Relaxed crystal structures

RaS (Fm-3m), relaxed in r2SCAN:
{"group": "Fm-3m", "cell": {"a": 6.622}, "sites": [["Ra", "4a", 0, 0, 0], ["S", "4b", 0.5, 0.5, 0.5]]}

RaSe (Fm-3m), relaxed in r2SCAN:
{"group": "Fm-3m", "cell": {"a": 6.847}, "sites": [["Ra", "4a", 0, 0, 0], ["Se", "4b", 0.5, 0.5, 0.5]]}

CaPo (Fm-3m), relaxed in PBEsol:
{"group": "Fm-3m", "cell": {"a": 6.457}, "sites": [["Ca", "4a", 0, 0, 0], ["Po", "4b", 0.5, 0.5, 0.5]]}

RaPo (Fm-3m), relaxed in r2SCAN:
{"group": "Fm-3m", "cell": {"a": 7.405}, "sites": [["Ra", "4a", 0, 0, 0], ["Po", "4b", 0.5, 0.5, 0.5]]}

RaPo (Pm-3m), relaxed in PBEsol:
{"group": "Pm-3m", "cell": {"a": 4.359}, "sites": [["Ra", "1a", 0, 0, 0], ["Po", "1b", 0.5, 0.5, 0.5]]}

BaPo (Fm-3m), relaxed in PBEsol:
{"group": "Fm-3m", "cell": {"a": 7.078}, "sites": [["Ba", "4a", 0, 0, 0], ["Po", "4b", 0.5, 0.5, 0.5]]}
